Relaxed structures from a DFT study of these cases:
- interstitial S in W (Im-3m)
- a neutral W vacancy in W (Im-3m)
- S trapped at a vacancy in W (Im-3m)
- S migration by the interstitial mechanism in W (Im-3m)

They can include metastable forms, forms that only their symmetry keeps from distorting, and reference structures, such as a clean host or a free molecule. Many lattices were held, and may come from another functional. Learned potentials proposed many of the starting structures, and made any amorphous part.

A supercell (1 S and 108 W atoms), relaxed in r2SCAN:
109
Lattice="-9.5187 0 -9.5187 9.5187 -9.5187 0 -9.5187 -9.5187 0" pbc="T T T"
W -12.695 -12.695 -9.512
W -9.519 -12.696 -9.508
W -6.343 -12.695 -9.512
W -12.7 -9.519 -9.508
W -9.519 -9.519 -9.499
W -6.338 -9.519 -9.508
W -12.695 -6.342 -9.512
W -9.519 -6.341 -9.508
W -6.343 -6.342 -9.512
W -7.889 -17.407 -7.932
W -11.103 -14.28 -7.932
W -7.934 -14.28 -7.932
W -4.759 -14.278 -7.932
W -1.631 -11.15 -7.932
W -14.282 -11.103 -7.932
W -11.111 -11.108 -7.932
W -7.927 -11.108 -7.932
W -4.755 -11.103 -7.932
S -0.002 -9.519 -7.932
W -14.282 -7.934 -7.932
W -11.111 -7.93 -7.932
W -7.927 -7.93 -7.932
W -4.755 -7.934 -7.932
W -1.631 -7.887 -7.932
W -11.103 -4.758 -7.932
W -7.934 -4.757 -7.932
W -4.76 -4.759 -7.932
W -7.889 -1.63 -7.932
W -9.519 -12.696 -6.355
W -6.343 -12.695 -6.351
W -12.7 -9.519 -6.356
W -9.519 -9.519 -6.364
W -6.338 -9.519 -6.356
W -12.694 -6.342 -6.351
W -9.519 -6.341 -6.355
W -6.343 -6.342 -6.351
W -3.176 -3.176 -6.351
W -6.336 -15.853 -6.339
W -3.183 -12.703 -6.339
W 0 -12.705 -6.311
W -3.181 -9.519 -6.309
W 3.181 -9.519 -6.309
W -3.183 -6.335 -6.339
W 0 -6.332 -6.311
W -6.336 -3.184 -6.339
W 0.001 -9.519 -5.811
W -4.757 -17.446 -4.761
W -7.927 -14.274 -4.761
W -4.759 -14.278 -4.762
W -1.592 -14.282 -4.761
W -11.112 -11.112 -4.784
W -7.925 -11.111 -4.784
W -4.762 -11.11 -4.761
W -11.112 -7.926 -4.785
W -7.925 -7.926 -4.784
W -4.762 -7.927 -4.761
W -7.927 -4.763 -4.761
W -4.759 -4.759 -4.762
W -1.592 -4.755 -4.761
W -4.757 -1.591 -4.761
W -1.637 -11.157 -4.686
W 1.637 -11.157 -4.686
W -1.637 -7.88 -4.686
W 1.637 -7.88 -4.686
W -9.519 -9.519 -3.282
W -6.332 -15.85 -3.155
W -3.187 -15.851 -3.189
W -9.519 -12.705 -3.205
W -6.332 -12.706 -3.189
W -3.186 -12.705 -3.156
W -12.704 -9.519 -3.205
W -6.333 -9.519 -3.205
W -9.519 -6.332 -3.205
W -6.332 -6.332 -3.189
W -3.186 -6.332 -3.156
W -6.332 -3.187 -3.155
W -3.187 -3.187 -3.189
W 0 -12.705 -3.14
W -3.186 -9.519 -3.139
W 0 -9.519 -3.063
W 3.186 -9.519 -3.139
W 0 -6.332 -3.14
W -1.637 -17.399 -1.659
W -7.882 -11.157 -1.658
W -7.882 -7.88 -1.658
W -1.637 -1.638 -1.659
W -4.759 -14.278 -1.583
W -1.592 -14.274 -1.583
W 1.592 -14.274 -1.583
W -4.757 -11.11 -1.583
W -1.594 -11.111 -1.56
W 1.594 -11.111 -1.56
W 4.756 -11.11 -1.584
W -4.757 -7.927 -1.584
W -1.594 -7.926 -1.56
W 1.594 -7.926 -1.56
W 4.756 -7.927 -1.584
W -4.759 -4.759 -1.583
W -1.592 -4.763 -1.583
W 1.592 -4.763 -1.583
W -9.518 -9.519 -0.534
W -3.183 -15.853 -0.006
W 0 -15.851 -0.034
W -6.336 -12.703 -0.006
W -6.337 -9.519 -0.035
W 6.337 -9.519 -0.035
W -6.336 -6.335 -0.006
W -3.183 -3.184 -0.006
W 0 -3.186 -0.034

A supercell (1 S and 107 W atoms), relaxed in r2SCAN:
108
Lattice="-9.5187 0 -9.5187 9.5187 -9.5187 0 -9.5187 -9.5187 0" pbc="T T T"
W -7.942 -17.455 -7.936
W -11.107 -14.268 -7.93
W -7.928 -14.277 -7.928
W -4.758 -14.276 -7.935
W -14.276 -11.11 -7.927
W -11.106 -11.104 -7.933
W -7.931 -11.107 -7.931
W -4.761 -11.105 -7.933
W -1.58 -11.112 -7.925
W -14.277 -7.928 -7.927
W -11.106 -7.934 -7.933
W -7.931 -7.932 -7.931
W -4.761 -7.934 -7.933
W -1.58 -7.926 -7.925
W -11.107 -4.771 -7.93
W -7.928 -4.762 -7.928
W -4.757 -4.762 -7.935
W -7.942 -1.583 -7.935
W -3.162 -12.682 -6.356
W -3.17 -9.519 -6.351
W -3.162 -6.357 -6.356
W -6.349 -15.868 -6.348
W -3.178 -15.86 -6.34
W -9.518 -12.692 -6.346
W -6.339 -12.696 -6.342
W -0.003 -12.688 -6.349
W -12.694 -9.519 -6.346
W -9.52 -9.519 -6.345
W -6.346 -9.519 -6.345
W -0.025 -9.519 -6.312
W 3.165 -9.519 -6.346
W -0.003 -6.35 -6.349
W -9.518 -6.347 -6.346
W -6.339 -6.343 -6.342
W -6.349 -3.171 -6.348
W -3.178 -3.179 -6.34
W -4.757 -17.455 -4.757
W -7.938 -14.279 -4.759
W -4.761 -14.279 -4.759
W -1.585 -14.279 -4.759
W -11.107 -11.108 -4.77
W -7.928 -11.109 -4.761
W -4.757 -11.102 -4.761
W 1.591 -11.109 -4.757
W -11.107 -7.931 -4.77
W -7.928 -7.929 -4.761
W -4.757 -7.936 -4.761
W 1.591 -7.929 -4.757
W -7.938 -4.76 -4.759
W -4.761 -4.76 -4.759
W -1.585 -4.76 -4.759
W -4.758 -1.584 -4.757
W -1.588 -11.108 -4.748
W -1.588 -7.93 -4.748
W -6.339 -15.862 -3.176
W -3.162 -15.876 -3.162
W -0.003 -15.869 -3.169
W -6.349 -12.69 -3.17
W -3.178 -12.698 -3.178
W 0.001 -12.692 -3.172
W -9.544 -9.519 -3.206
W -6.354 -9.519 -3.172
W -3.176 -9.519 -3.172
W -0.001 -9.519 -3.173
W 3.173 -9.519 -3.173
W 6.349 -9.519 -3.167
W -6.349 -6.349 -3.17
W -3.178 -6.341 -3.178
W 0.001 -6.347 -3.172
W -6.339 -3.177 -3.176
W -3.162 -3.163 -3.162
W -0.003 -3.17 -3.169
W -1.58 -17.445 -1.593
W -4.757 -14.281 -1.583
W -1.588 -14.268 -1.588
W 1.591 -14.277 -1.59
W -7.942 -11.102 -1.583
W -4.758 -11.11 -1.591
W -1.587 -11.104 -1.585
W 1.588 -11.107 -1.587
W 4.758 -11.105 -1.585
W -7.942 -7.936 -1.583
W -4.758 -7.928 -1.591
W -1.587 -7.934 -1.585
W 1.588 -7.932 -1.587
W 4.758 -7.933 -1.585
W -4.758 -4.758 -1.583
W -1.588 -4.771 -1.588
W 1.591 -4.762 -1.59
W -1.58 -1.594 -1.593
W 3.165 -15.865 0
W -0.025 -15.832 0
W -3.176 -12.692 0
W -0.001 -12.692 0
W 3.173 -12.693 0
W 6.349 -12.687 0
S -9.033 -9.519 0.001
W -6.295 -9.519 0
W -3.174 -9.519 0
W 0.001 -9.519 0
W 3.181 -9.519 0
W 6.358 -9.519 0
W 6.349 -6.352 0
W -3.176 -6.347 0
W -0.001 -6.346 0
W 3.173 -6.346 0
W -0.025 -3.207 0
W 3.165 -3.173 0
